Relaxed structures from a DFT study of the I2 stacking fault on (0001) in a random wurtzite Ga0.25Al0.75N alloy

They can include metastable forms and reference structures, such as a clean host or a free molecule. Learned potentials proposed many of the starting structures, and made any amorphous part.

The alloy (54 Al, 18 Ga and 72 N atoms), relaxed in r2SCAN:
144
Lattice="9.3759 -5.4132 0 0 10.8263 0 -1.5626 -0.9022 15.1531" pbc="T T T"
Ga 4.699 -2.721 0.292
Al 7.829 -2.724 0.327
Al -0.014 -0.017 0.314
Ga 3.103 0.015 0.279
Ga 6.268 0.012 0.302
Al 1.563 2.716 0.312
Al 4.682 2.731 0.28
Al 7.809 2.711 0.311
Al 0.017 5.404 0.326
Al 3.123 5.413 0.309
Al 6.255 5.412 0.296
Al 1.543 8.111 0.312
N 4.733 -2.721 2.247
N 7.822 -2.71 2.233
N -0.012 -0.012 2.222
N 3.079 0.022 2.229
N 1.555 2.712 2.222
N 4.65 2.738 2.17
N 7.846 2.682 2.212
N 0.008 5.403 2.23
N 3.126 5.424 2.225
N 6.257 5.463 2.198
N 1.519 8.093 2.207
N 6.293 -0.019 2.26
Al 7.818 -4.507 2.841
Ga 3.116 -1.818 2.839
Al 1.532 0.911 2.832
Ga 4.687 0.914 2.843
Al -0.002 3.61 2.84
Al 3.112 3.617 2.823
Ga 6.254 3.618 2.835
Al 1.557 6.309 2.839
Al 4.694 6.313 2.841
Al -0.003 9.02 2.849
Al 6.271 -1.812 2.857
Al 7.836 0.9 2.851
N 7.817 -4.512 4.74
N 1.516 0.875 4.717
N 7.817 0.912 4.749
N -0.039 3.634 4.734
N 3.161 3.586 4.707
N 1.521 6.332 4.733
N 4.733 6.332 4.736
N 3.12 -1.856 4.781
N 6.254 -1.802 4.756
N 4.72 0.925 4.791
N 6.258 3.614 4.791
N -0.006 9.02 4.752
Al 6.266 0 5.348
Al 4.699 -2.706 5.353
Al 7.811 -2.713 5.351
Al -0.015 -0.01 5.36
Ga 3.117 -0.007 5.378
Ga 1.556 2.704 5.364
Al 4.698 2.718 5.369
Al 7.816 2.705 5.366
Al -0.012 5.418 5.357
Ga 3.127 5.418 5.358
Al 6.267 5.419 5.356
Al 1.547 8.115 5.366
N 4.652 -2.682 7.242
N 7.855 -2.736 7.248
N 6.287 0.025 7.235
N 6.296 5.402 7.248
N 0.005 -0.004 7.263
N 3.082 -0.018 7.322
N 1.568 2.697 7.314
N 7.819 2.71 7.271
N 4.682 2.76 7.257
N -0.001 5.407 7.261
N 3.084 5.39 7.304
N 1.555 8.115 7.264
Al 7.83 -4.52 7.878
Al 3.107 -1.815 7.891
Ga 6.262 -1.805 7.886
Al 1.546 0.899 7.901
Ga 4.689 0.916 7.895
Al 7.824 0.909 7.863
Al 0.006 3.607 7.871
Al 3.12 3.602 7.897
Al 6.255 3.615 7.866
Al 1.546 6.32 7.871
Ga 4.695 6.312 7.886
Al 0.004 9.024 7.867
N 7.82 -4.521 9.785
N 3.131 -1.804 9.795
N 6.256 -1.806 9.841
N 1.563 0.897 9.799
N 4.685 0.906 9.845
N 7.771 0.882 9.753
N 0.003 3.559 9.763
N 3.121 3.568 9.788
N 6.204 3.636 9.761
N 4.73 6.343 9.826
N 1.559 6.36 9.759
N 0.037 9.045 9.763
Al 4.687 -2.697 10.41
Al 7.822 -2.721 10.391
Al 0.007 0 10.392
Al 3.121 -0.002 10.402
Al 6.241 -0.001 10.406
Al 1.561 2.694 10.4
Al 4.684 2.712 10.412
Ga 7.806 2.718 10.392
Ga -0.006 5.401 10.401
Ga 3.126 5.414 10.417
Al 6.263 5.414 10.399
Al 1.565 8.132 10.399
N 4.65 -2.731 12.3
N 7.865 -2.695 12.281
N 0.047 -0.028 12.289
N 3.124 0.001 12.304
N 6.212 0.024 12.292
N 1.572 2.71 12.302
N 4.681 2.72 12.312
N 7.806 2.752 12.337
N 0.034 5.393 12.344
N 6.222 5.391 12.293
N 1.556 8.113 12.302
N 3.12 5.416 12.368
Ga 7.826 -4.528 12.934
Al 3.116 -1.801 12.89
Ga 6.254 -1.814 12.923
Al 1.571 0.91 12.9
Al 4.671 0.919 12.908
Ga 7.809 0.904 12.949
Al 0.023 3.6 12.934
Al 3.122 3.612 12.926
Al 6.234 3.611 12.932
Al 1.564 6.324 12.933
Al 4.692 6.311 12.917
Al 0.006 9.017 12.916
N 3.126 -1.799 14.783
N 1.557 0.962 14.803
N 4.684 0.956 14.816
N 0.005 3.607 14.845
N 3.123 3.629 14.837
N 6.244 3.603 14.841
N 1.516 6.298 14.834
N 4.746 6.292 14.815
N -0.052 8.99 14.817
N 7.826 -4.526 14.897
N 6.303 -1.838 14.875
N 7.797 0.887 14.9

The alloy (54 Al, 18 Ga and 72 N atoms), relaxed in r2SCAN:
144
Lattice="9.3759 -5.4132 0 0 10.8263 0 0 1.8044 15.1526" pbc="T T T"
Al 7.816 -2.713 0.316
Al 3.101 -0.011 0.292
Ga 6.252 -0.014 0.297
Al 1.555 2.701 0.314
Ga 4.662 2.719 0.28
Ga 7.825 2.716 0.31
Al 0.026 5.396 0.329
Al 3.12 5.425 0.305
Al 6.245 5.439 0.283
Al 1.579 8.124 0.32
Al 4.688 8.122 0.309
Al 0.006 10.819 0.307
N 7.819 -2.661 2.214
N 3.078 -0.028 2.192
N 1.554 2.7 2.221
N 4.64 2.727 2.23
N 0.013 5.408 2.235
N 3.114 5.419 2.217
N 6.213 5.443 2.173
N 1.569 8.115 2.225
N 4.689 8.131 2.224
N 0.037 10.794 2.21
N 6.291 -0.016 2.252
N 7.853 2.685 2.266
Al 6.255 -1.808 2.846
Al 1.56 0.901 2.843
Ga 4.674 0.887 2.837
Al 0.006 3.613 2.845
Al 3.096 3.62 2.833
Ga 6.248 3.619 2.845
Al 1.561 6.321 2.838
Al 4.674 6.324 2.821
Ga 7.819 6.319 2.837
Al 3.119 9.018 2.835
Al 7.833 0.891 2.857
Al 0.022 9.017 2.854
N 6.295 -1.787 4.739
N 1.557 0.901 4.748
N 0.005 3.609 4.743
N 3.08 3.584 4.717
N 1.524 6.343 4.733
N 4.724 6.292 4.706
N 3.084 9.041 4.73
N 4.681 0.851 4.779
N 7.817 0.904 4.756
N 6.283 3.632 4.793
N 7.822 6.318 4.792
N 0.004 9.032 4.751
Al 7.829 2.706 5.349
Al 7.83 -2.702 5.356
Al 3.109 -0.004 5.365
Al 6.261 0.001 5.352
Al 9.374 -0.005 5.351
Al 1.548 2.698 5.36
Ga 4.679 2.699 5.378
Ga 3.119 5.412 5.365
Al 6.26 5.425 5.37
Al 1.552 8.126 5.358
Ga 4.689 8.125 5.358
Al 0.005 10.825 5.366
N 7.859 -2.718 7.248
N 6.214 0.025 7.24
N 7.85 2.731 7.237
N 0.043 5.384 7.249
N 3.117 -0.005 7.262
N 1.568 2.702 7.263
N 4.645 2.688 7.321
N 3.13 5.403 7.314
N 6.245 5.467 7.259
N 1.563 8.113 7.261
N 4.646 8.096 7.304
N 0.006 10.83 7.271
Ga 6.257 -1.806 7.885
Al 1.567 0.903 7.867
Al 4.669 0.891 7.89
Ga 7.824 0.901 7.886
Al 0.017 3.6 7.877
Al 3.108 3.605 7.901
Ga 6.251 3.622 7.895
Al 1.57 6.313 7.872
Al 4.682 6.308 7.898
Al 7.819 6.323 7.867
Al 0.013 9.029 7.863
Al 3.109 9.028 7.87
N 6.291 -1.773 9.824
N 1.599 0.924 9.762
N 4.692 0.901 9.793
N 7.818 0.9 9.841
N 0.005 3.6 9.784
N 3.125 3.601 9.798
N 6.247 3.611 9.847
N 9.338 3.589 9.754
N 1.568 6.265 9.764
N 4.682 6.274 9.79
N 7.767 6.345 9.764
N 3.122 9.068 9.757
Al 7.821 -2.701 10.399
Al 3.128 0.012 10.4
Al 6.247 0.012 10.413
Al 1.567 2.705 10.39
Al 4.681 2.7 10.402
Al 7.808 2.705 10.402
Al 0.01 5.399 10.39
Al 3.124 5.395 10.402
Al 6.248 5.419 10.409
Ga 9.37 5.426 10.394
Ga 1.563 8.106 10.403
Ga 4.689 8.123 10.415
N 7.774 -2.718 12.294
N 3.117 -0.008 12.303
N 6.208 -0.016 12.305
N 1.6 2.675 12.284
N 4.683 2.7 12.305
N 7.785 2.734 12.286
N 0.053 5.426 12.278
N 3.136 5.403 12.307
N 6.245 5.424 12.309
N 9.37 5.46 12.342
N 1.61 8.094 12.347
N 4.684 8.124 12.363
Al 6.244 -1.798 12.928
Al 1.571 0.898 12.923
Al 4.671 0.902 12.912
Ga 7.819 0.898 12.918
Ga 0.007 3.594 12.931
Al 3.126 3.6 12.903
Al 6.236 3.619 12.887
Al 1.589 6.301 12.935
Al 4.684 6.318 12.913
Al 7.795 6.326 12.922
Ga 0.009 9.022 12.943
Al 3.135 9.033 12.942
N 6.254 -1.781 14.838
N 1.551 0.89 14.83
N 4.64 0.881 14.818
N 3.07 3.579 14.808
N 6.249 3.613 14.782
N 1.576 6.302 14.846
N 4.681 6.373 14.813
N 7.809 6.369 14.824
N 9.374 -1.812 14.893
N 7.868 0.877 14.867
N 0.05 8.991 14.89
N 3.129 9.031 14.851

The alloy (54 Al, 18 Ga and 72 N atoms), relaxed in r2SCAN:
144
Lattice="9.3759 -5.4132 0 0 10.8263 0 1.5626 -0.9022 15.1533" pbc="T T T"
Ga 7.818 -2.733 0.313
Al 3.113 -0.003 0.302
Ga 6.221 0.017 0.286
Al 1.59 2.696 0.314
Al 4.68 2.715 0.302
Al 7.8 2.732 0.293
Ga 0.033 5.413 0.32
Al 3.137 5.414 0.304
Al 6.245 5.41 0.309
Al 9.382 5.4 0.304
Al 1.578 8.128 0.315
Al 4.667 8.11 0.295
N 9.382 -5.369 2.204
N 3.113 -0.004 2.212
N 6.201 0.023 2.236
N 1.574 2.706 2.223
N 4.674 2.712 2.214
N 7.771 2.738 2.181
N 3.129 5.408 2.213
N 6.248 5.423 2.224
N 1.603 8.097 2.216
N 4.642 8.094 2.195
N 7.855 -2.727 2.264
N 9.424 -0.025 2.275
Al 3.126 -1.8 2.845
Ga 6.237 -1.819 2.84
Al 1.567 0.909 2.837
Al 4.656 0.914 2.833
Ga 7.813 0.91 2.845
Al 3.122 3.616 2.833
Al 6.232 3.616 2.824
Ga 9.381 3.613 2.838
Al 4.679 6.311 2.831
Al 7.817 6.306 2.846
Al 9.397 -1.818 2.862
Al 1.589 6.315 2.854
N 7.858 -4.498 4.74
N 3.121 -1.803 4.749
N 1.568 0.903 4.738
N 4.641 0.878 4.717
N 3.086 3.637 4.729
N 6.284 3.585 4.708
N 4.645 6.333 4.727
N 6.244 -1.857 4.782
N 9.382 -1.805 4.76
N 7.847 0.924 4.793
N 9.385 3.612 4.793
N 1.569 6.327 4.751
Al 9.393 -0.001 5.349
Al 9.394 -5.408 5.356
Al 7.824 -2.708 5.353
Al 3.11 -0.008 5.36
Ga 6.242 -0.007 5.376
Al 1.562 2.701 5.353
Ga 4.679 2.706 5.365
Al 7.823 2.718 5.368
Al 3.114 5.418 5.358
Ga 6.25 5.418 5.358
Al 1.568 8.119 5.365
Al 4.671 8.115 5.364
N 9.422 -5.423 7.249
N 7.777 -2.683 7.241
N 9.413 0.025 7.237
N 3.13 -0.003 7.263
N 6.208 -0.018 7.32
N 1.606 2.677 7.251
N 4.692 2.697 7.314
N 7.808 2.761 7.257
N 3.124 5.407 7.262
N 6.208 5.389 7.304
N 1.569 8.124 7.27
N 4.679 8.114 7.262
Ga 7.819 -4.515 7.885
Al 3.13 -1.802 7.866
Al 6.231 -1.815 7.89
Ga 9.386 -1.804 7.886
Al 1.58 0.893 7.88
Al 4.672 0.899 7.9
Ga 7.813 0.916 7.894
Al 3.132 3.607 7.874
Al 6.245 3.601 7.896
Al 9.381 3.616 7.867
Al 1.575 6.324 7.863
Al 4.671 6.32 7.871
N 7.852 -4.484 9.825
N 3.164 -1.781 9.76
N 6.254 -1.805 9.793
N 9.378 -1.805 9.842
N 1.57 0.892 9.787
N 4.691 0.895 9.796
N 7.809 0.906 9.845
N 3.132 3.559 9.766
N 6.245 3.565 9.786
N 9.33 3.639 9.762
N 1.523 6.299 9.754
N 4.684 6.359 9.758
Al 9.384 -5.409 10.4
Al 4.69 -2.695 10.399
Al 7.807 -2.697 10.411
Al 3.137 0 10.392
Al 6.246 -0.005 10.405
Al 9.367 0.003 10.402
Al 1.571 2.694 10.388
Al 4.69 2.687 10.402
Al 7.81 2.713 10.411
Ga 3.12 5.402 10.402
Ga 6.249 5.41 10.416
Ga 1.558 8.137 10.393
N 7.765 -2.732 12.302
N 3.179 -0.029 12.286
N 6.253 -0.008 12.309
N 9.342 0.035 12.286
N 1.611 2.723 12.277
N 4.703 2.695 12.306
N 7.81 2.722 12.309
N 3.158 5.391 12.347
N 9.339 5.403 12.297
N 4.677 8.108 12.301
N 1.559 8.18 12.34
N 6.238 5.406 12.365
Al 3.14 -1.804 12.927
Al 6.231 -1.809 12.908
Ga 9.373 -1.806 12.902
Ga 1.58 0.888 12.917
Al 4.703 0.896 12.918
Al 7.797 0.921 12.903
Al 3.154 3.593 12.922
Al 6.249 3.603 12.931
Al 9.358 3.623 12.93
Ga 1.562 6.33 12.943
Al 4.689 6.32 12.936
Al 7.8 6.31 12.922
N 6.196 -1.833 14.812
N 9.38 -1.804 14.844
N 4.701 0.892 14.835
N 7.806 0.961 14.806
N 3.181 3.574 14.823
N 6.253 3.608 14.844
N 9.373 3.629 14.838
N 4.675 6.308 14.84
N 7.77 6.292 14.827
N 3.126 9.017 14.839
N 1.618 0.874 14.866
N 1.562 6.367 14.893

The alloy (54 Al, 18 Ga and 72 N atoms), relaxed in r2SCAN:
144
Lattice="9.3759 -5.4132 0 0 10.8263 0 0 -1.8044 15.1518" pbc="T T T"
Al 7.813 -4.521 0.302
Al 3.106 -1.81 0.281
Ga 6.248 -1.829 0.29
Al 1.559 0.905 0.294
Ga 4.669 0.909 0.28
Ga 7.824 0.915 0.303
Al 0.02 3.606 0.311
Al 3.118 3.613 0.286
Al 6.246 3.625 0.277
Al 1.579 6.314 0.303
Al 4.681 6.293 0.273
Al 0.011 9.051 0.292
N 7.818 -4.512 2.211
N 3.084 -1.787 2.182
N 6.284 -1.838 2.236
N 1.56 0.915 2.203
N 4.645 0.918 2.235
N 7.856 0.888 2.243
N 0.008 3.611 2.217
N 3.116 3.605 2.2
N 6.215 3.629 2.181
N 1.568 6.316 2.213
N 4.682 6.252 2.179
N 0.043 9.062 2.196
Ga 4.668 -2.733 2.819
Al 7.837 -2.717 2.839
Al 0.009 0.017 2.829
Al 3.1 -0.003 2.816
Al 1.564 2.709 2.821
Al 4.679 2.717 2.81
Ga 7.82 2.732 2.836
Al 0.024 5.406 2.843
Al 3.116 5.401 2.818
Al 6.257 5.415 2.816
Al 1.559 8.118 2.829
Ga 6.246 0.001 2.85
N 7.819 -2.702 4.748
N 0.006 0.007 4.737
N 3.078 -0.035 4.707
N 1.523 2.734 4.725
N 4.729 2.685 4.701
N 0.002 5.421 4.749
N 3.08 5.429 4.722
N 6.3 5.437 4.721
N 1.554 8.116 4.744
N 4.679 -2.766 4.77
N 6.284 0.02 4.802
N 7.823 2.719 4.799
Ga 4.692 4.519 5.349
Al 6.262 -3.606 5.354
Al 9.374 -3.611 5.359
Al 1.546 -0.913 5.364
Ga 4.679 -0.917 5.376
Al 7.83 -0.904 5.362
Ga 3.12 1.799 5.354
Al 6.264 1.817 5.376
Al 1.55 4.515 5.364
Al 7.832 4.523 5.362
Al 0.002 7.216 5.373
Al 3.106 7.21 5.367
N 6.214 -3.584 7.242
N 7.851 -0.879 7.246
N 1.566 -0.907 7.265
N 4.644 -0.923 7.322
N 0.042 1.776 7.254
N 3.13 1.793 7.308
N 6.245 1.858 7.262
N 1.563 4.504 7.265
N 4.647 4.488 7.299
N 7.858 4.503 7.252
N 0.006 7.22 7.276
N 3.117 7.211 7.264
Al 4.668 -2.718 7.893
Ga 7.823 -2.708 7.892
Al 0.017 -0.008 7.881
Al 3.109 -0.004 7.9
Ga 6.249 0.013 7.896
Al 1.572 2.704 7.872
Al 4.681 2.699 7.894
Al 7.818 2.714 7.868
Al 0.013 5.42 7.869
Al 3.11 5.418 7.87
Ga 6.255 5.41 7.887
Al 1.567 8.121 7.869
N 4.693 -2.707 9.797
N 7.816 -2.709 9.846
N 0.005 -0.008 9.786
N 3.126 -0.006 9.798
N 6.246 0.003 9.848
N 9.337 -0.017 9.759
N 1.567 2.658 9.763
N 4.682 2.663 9.787
N 7.767 2.735 9.764
N 6.289 5.44 9.827
N 3.123 5.458 9.758
N 1.601 8.144 9.763
Al 6.246 -3.601 10.415
Al 1.569 -0.9 10.391
Al 4.681 -0.906 10.406
Al 7.806 -0.901 10.406
Al 0.009 1.791 10.391
Al 3.123 1.789 10.401
Al 6.248 1.81 10.411
Ga 9.371 1.822 10.395
Ga 1.561 4.499 10.402
Ga 4.687 4.508 10.417
Al 7.823 4.514 10.401
Al 3.128 7.229 10.402
N 6.207 -3.638 12.307
N 1.603 -0.925 12.285
N 4.684 -0.906 12.311
N 7.784 -0.87 12.29
N 0.05 1.82 12.277
N 3.129 1.801 12.304
N 6.247 1.816 12.312
N 1.604 4.491 12.347
N 7.779 4.492 12.295
N 3.116 7.209 12.304
N 0 7.275 12.341
N 4.678 4.503 12.367
Al 4.674 -2.71 12.905
Ga 7.814 -2.71 12.911
Ga 0.006 -0.01 12.932
Al 3.126 0.003 12.906
Al 6.236 0.013 12.902
Al 1.582 2.7 12.935
Al 4.681 2.696 12.924
Al 7.799 2.713 12.934
Ga 0.008 5.427 12.942
Al 3.132 5.421 12.941
Al 6.244 5.399 12.923
Al 1.577 8.128 12.924
N 4.65 -2.732 14.798
N 7.854 -2.728 14.847
N 3.072 0.03 14.802
N 6.25 0.042 14.797
N 1.563 2.713 14.838
N 4.676 2.692 14.822
N 7.816 2.708 14.836
N 3.13 5.413 14.84
N 6.252 5.35 14.816
N 1.567 8.137 14.823
N 9.37 -5.413 14.884
N 0.052 5.45 14.88

The alloy (54 Al, 18 Ga and 72 N atoms), relaxed in r2SCAN:
144
Lattice="9.3759 -5.4132 0 0 10.8263 0 1.5626 0.9022 15.1517" pbc="T T T"
Ga 6.241 -1.836 0.297
Al 9.399 -1.811 0.312
Al 1.569 0.906 0.29
Ga 4.67 0.91 0.282
Ga 7.821 0.909 0.304
Al 3.119 3.618 0.285
Al 6.245 3.625 0.276
Al 9.387 3.631 0.28
Al 1.576 6.313 0.302
Al 4.678 6.304 0.283
Al 7.81 6.306 0.29
Al 3.11 9.018 0.294
N 6.243 -1.867 2.248
N 9.388 -1.806 2.218
N 1.613 0.934 2.193
N 4.653 0.921 2.236
N 7.847 0.874 2.247
N 3.122 3.622 2.197
N 6.208 3.63 2.179
N 9.423 3.601 2.175
N 1.567 6.314 2.212
N 4.675 6.314 2.199
N 7.777 6.337 2.19
N 3.125 9.026 2.205
Al 7.829 -2.709 2.83
Al 3.122 -0.007 2.839
Ga 6.239 -0.02 2.845
Al 9.4 -0.011 2.843
Al 1.578 2.717 2.828
Al 4.671 2.718 2.812
Ga 7.813 2.723 2.828
Al 3.122 5.416 2.819
Al 6.238 5.421 2.803
Ga 9.386 5.43 2.826
Al 1.575 8.115 2.826
Al 4.666 8.105 2.828
N 7.867 -2.686 4.732
N 1.572 2.709 4.736
N 4.645 2.678 4.704
N 3.082 5.44 4.723
N 6.289 5.389 4.695
N 1.559 8.128 4.736
N 4.636 8.134 4.729
N 6.244 -0.058 4.791
N 3.117 -0.006 4.751
N 9.381 0.003 4.751
N 7.848 2.733 4.784
N 9.387 5.422 4.791
Ga 6.253 7.225 5.348
Al 9.398 -3.601 5.363
Al 4.669 -0.911 5.374
Al 7.827 -0.901 5.363
Al 3.113 1.794 5.363
Ga 6.244 1.796 5.375
Al 9.389 1.804 5.355
Al 1.561 4.506 5.359
Ga 4.681 4.51 5.355
Al 7.825 4.525 5.37
Al 3.105 7.221 5.362
Al 1.564 9.92 5.371
N 7.779 -0.878 7.249
N 9.412 1.83 7.241
N 9.423 -3.619 7.253
N 4.679 -0.908 7.269
N 3.132 1.801 7.265
N 6.208 1.788 7.321
N 1.605 4.482 7.253
N 4.693 4.502 7.308
N 7.808 4.566 7.258
N 3.122 7.211 7.264
N 6.209 7.194 7.298
N 1.568 9.926 7.275
Ga 7.819 -2.711 7.888
Al 3.129 0.002 7.869
Al 6.232 -0.01 7.892
Ga 9.387 0 7.892
Al 1.581 2.698 7.881
Al 4.673 2.705 7.9
Ga 7.812 2.722 7.897
Al 3.133 5.411 7.872
Al 6.244 5.406 7.893
Al 9.381 5.42 7.869
Al 1.574 8.127 7.869
Al 4.672 8.123 7.869
N 7.852 -2.681 9.827
N 3.163 0.025 9.763
N 6.255 0 9.796
N 9.379 -0.002 9.845
N 1.568 2.698 9.787
N 4.689 2.701 9.798
N 7.809 2.71 9.848
N 3.13 5.364 9.764
N 6.245 5.369 9.786
N 9.33 5.441 9.765
N 1.523 8.102 9.759
N 4.685 8.164 9.757
Al 9.386 -3.607 10.401
Al 4.691 -0.891 10.4
Al 7.808 -0.894 10.414
Al 3.132 1.806 10.392
Al 6.244 1.8 10.405
Al 9.368 1.805 10.406
Al 1.571 4.498 10.391
Al 4.686 4.496 10.401
Al 7.809 4.517 10.413
Ga 3.124 7.205 10.402
Ga 6.248 7.215 10.416
Ga 1.558 9.941 10.396
N 9.342 -3.628 12.295
N 4.679 -0.911 12.303
N 7.769 -0.931 12.305
N 3.167 1.781 12.286
N 6.247 1.801 12.31
N 9.345 1.834 12.29
N 1.611 4.526 12.279
N 4.693 4.51 12.304
N 7.808 4.523 12.313
N 3.167 7.198 12.346
N 1.564 9.981 12.343
N 6.238 7.21 12.365
Al 7.804 -2.72 12.918
Al 3.142 0.007 12.926
Al 6.236 -0.003 12.906
Ga 9.374 -0.007 12.915
Ga 1.57 2.695 12.932
Al 4.691 2.711 12.904
Al 7.799 2.719 12.903
Al 3.145 5.406 12.934
Al 6.244 5.407 12.927
Al 9.361 5.419 12.932
Ga 1.569 8.13 12.939
Al 4.694 8.129 12.942
N 3.133 0.015 14.828
N 6.212 -0.024 14.798
N 4.64 2.741 14.799
N 7.814 2.748 14.796
N 3.124 5.418 14.836
N 6.24 5.408 14.828
N 9.378 5.412 14.834
N 4.688 8.123 14.843
N 7.811 8.056 14.809
N 9.413 -0.03 14.853
N 1.56 2.702 14.886
N 1.61 8.148 14.875

The alloy (54 Al, 18 Ga and 72 N atoms), relaxed in r2SCAN:
144
Lattice="9.3759 -5.4132 0 0 10.8263 0 -1.5626 0.9022 15.1525" pbc="T T T"
Al 7.821 -4.513 0.294
Ga 6.243 -1.825 0.309
Al 1.559 0.902 0.285
Ga 4.679 0.903 0.275
Ga 7.815 0.918 0.323
Al 0.019 3.609 0.307
Al 3.118 3.613 0.275
Al 6.257 3.625 0.269
Al 1.575 6.309 0.3
Al 4.679 6.305 0.273
Al 0.005 9.049 0.301
Al 3.108 9.002 0.281
N 7.857 -4.475 2.196
N 1.529 0.921 2.186
N 4.726 0.87 2.224
N -0.002 3.625 2.212
N 3.084 3.625 2.179
N 6.299 3.595 2.165
N 1.552 6.309 2.211
N 4.65 6.333 2.179
N 0.001 9.036 2.211
N 3.117 8.958 2.183
N 6.251 -1.809 2.268
N 7.81 0.908 2.279
Al 7.828 -2.695 2.838
Al 0.002 0.005 2.834
Ga 3.111 -0.026 2.819
Al 1.549 2.709 2.809
Ga 4.69 2.717 2.82
Al 7.829 2.716 2.84
Al 0 5.416 2.835
Al 3.115 5.414 2.805
Ga 6.257 5.428 2.821
Al 1.546 8.109 2.818
Al 4.685 8.113 2.827
Al 6.264 -0.01 2.861
N 4.733 -2.689 4.73
N 7.823 -2.704 4.744
N 1.522 2.673 4.701
N 7.812 2.722 4.747
N -0.04 5.439 4.736
N 3.166 5.385 4.696
N 1.514 8.136 4.722
N -0.005 10.826 4.747
N 3.12 -0.061 4.771
N 6.252 0.003 4.764
N 4.726 2.729 4.779
N 6.262 5.421 4.787
Ga 3.124 7.22 5.349
Al 6.269 -3.601 5.36
Al 4.697 -0.904 5.361
Al 7.811 -0.907 5.365
Al -0.011 1.796 5.365
Ga 3.122 1.791 5.368
Al 6.266 1.806 5.359
Ga 1.558 4.504 5.356
Al 4.702 4.522 5.369
Al 7.817 4.514 5.372
Al -0.016 7.224 5.364
Al 1.545 9.917 5.367
N 4.65 -0.879 7.247
N 6.286 1.831 7.243
N 6.295 -3.619 7.252
N 7.855 -0.931 7.258
N 0.007 1.802 7.267
N 3.083 1.785 7.317
N 1.568 4.5 7.309
N 7.819 4.516 7.275
N 4.683 4.564 7.257
N -0.003 7.213 7.265
N 3.081 7.193 7.299
N 1.554 9.919 7.264
Al 7.83 -2.716 7.881
Al 0.005 0.003 7.869
Al 3.105 -0.01 7.893
Ga 6.259 0 7.89
Al 1.549 2.703 7.901
Ga 4.686 2.721 7.897
Al 7.824 2.716 7.867
Al 0.009 5.411 7.872
Al 3.119 5.405 7.894
Al 6.255 5.42 7.869
Al 1.546 8.124 7.871
Ga 4.691 8.114 7.887
N 4.727 -2.68 9.826
N 7.819 -2.716 9.787
N 0.038 0.024 9.763
N 3.129 0 9.797
N 6.252 -0.001 9.844
N 1.564 2.701 9.799
N 4.683 2.71 9.849
N 7.774 2.69 9.757
N 0.006 5.364 9.764
N 3.12 5.369 9.787
N 6.205 5.441 9.765
N 1.561 8.164 9.759
Al 6.26 -3.606 10.401
Al 1.565 -0.891 10.401
Al 4.683 -0.894 10.414
Al 7.821 -0.914 10.389
Al 0.007 1.805 10.393
Al 3.119 1.8 10.407
Al 6.244 1.805 10.405
Al 1.562 4.495 10.403
Al 4.685 4.517 10.413
Ga 7.809 4.527 10.396
Ga -0.003 7.206 10.401
Ga 3.125 7.215 10.418
N 4.645 -0.93 12.306
N 7.86 -0.883 12.275
N 0.042 1.779 12.288
N 3.122 1.799 12.311
N 6.221 1.836 12.288
N 1.569 4.507 12.308
N 4.685 4.524 12.313
N 7.814 4.567 12.342
N 0.038 7.198 12.344
N 6.216 7.201 12.294
N 1.553 9.915 12.303
N 3.117 7.21 12.368
Ga 7.821 -2.714 12.926
Al 0.014 0.004 12.929
Al 3.111 -0.006 12.905
Ga 6.248 -0.001 12.917
Al 1.567 2.707 12.908
Al 4.675 2.719 12.899
Ga 7.818 2.719 12.947
Al 0.018 5.407 12.93
Al 3.121 5.405 12.929
Al 6.239 5.422 12.932
Al 1.567 8.125 12.936
Al 4.682 8.109 12.925
N 0.004 0.008 14.832
N 3.084 -0.032 14.796
N 1.517 2.731 14.806
N 4.69 2.75 14.789
N -0.002 5.418 14.83
N 3.12 5.404 14.832
N 6.259 5.422 14.831
N 1.56 8.112 14.83
N 4.692 8.064 14.82
N 7.813 -2.702 14.875
N 6.286 -0.018 14.856
N -1.518 8.153 14.887
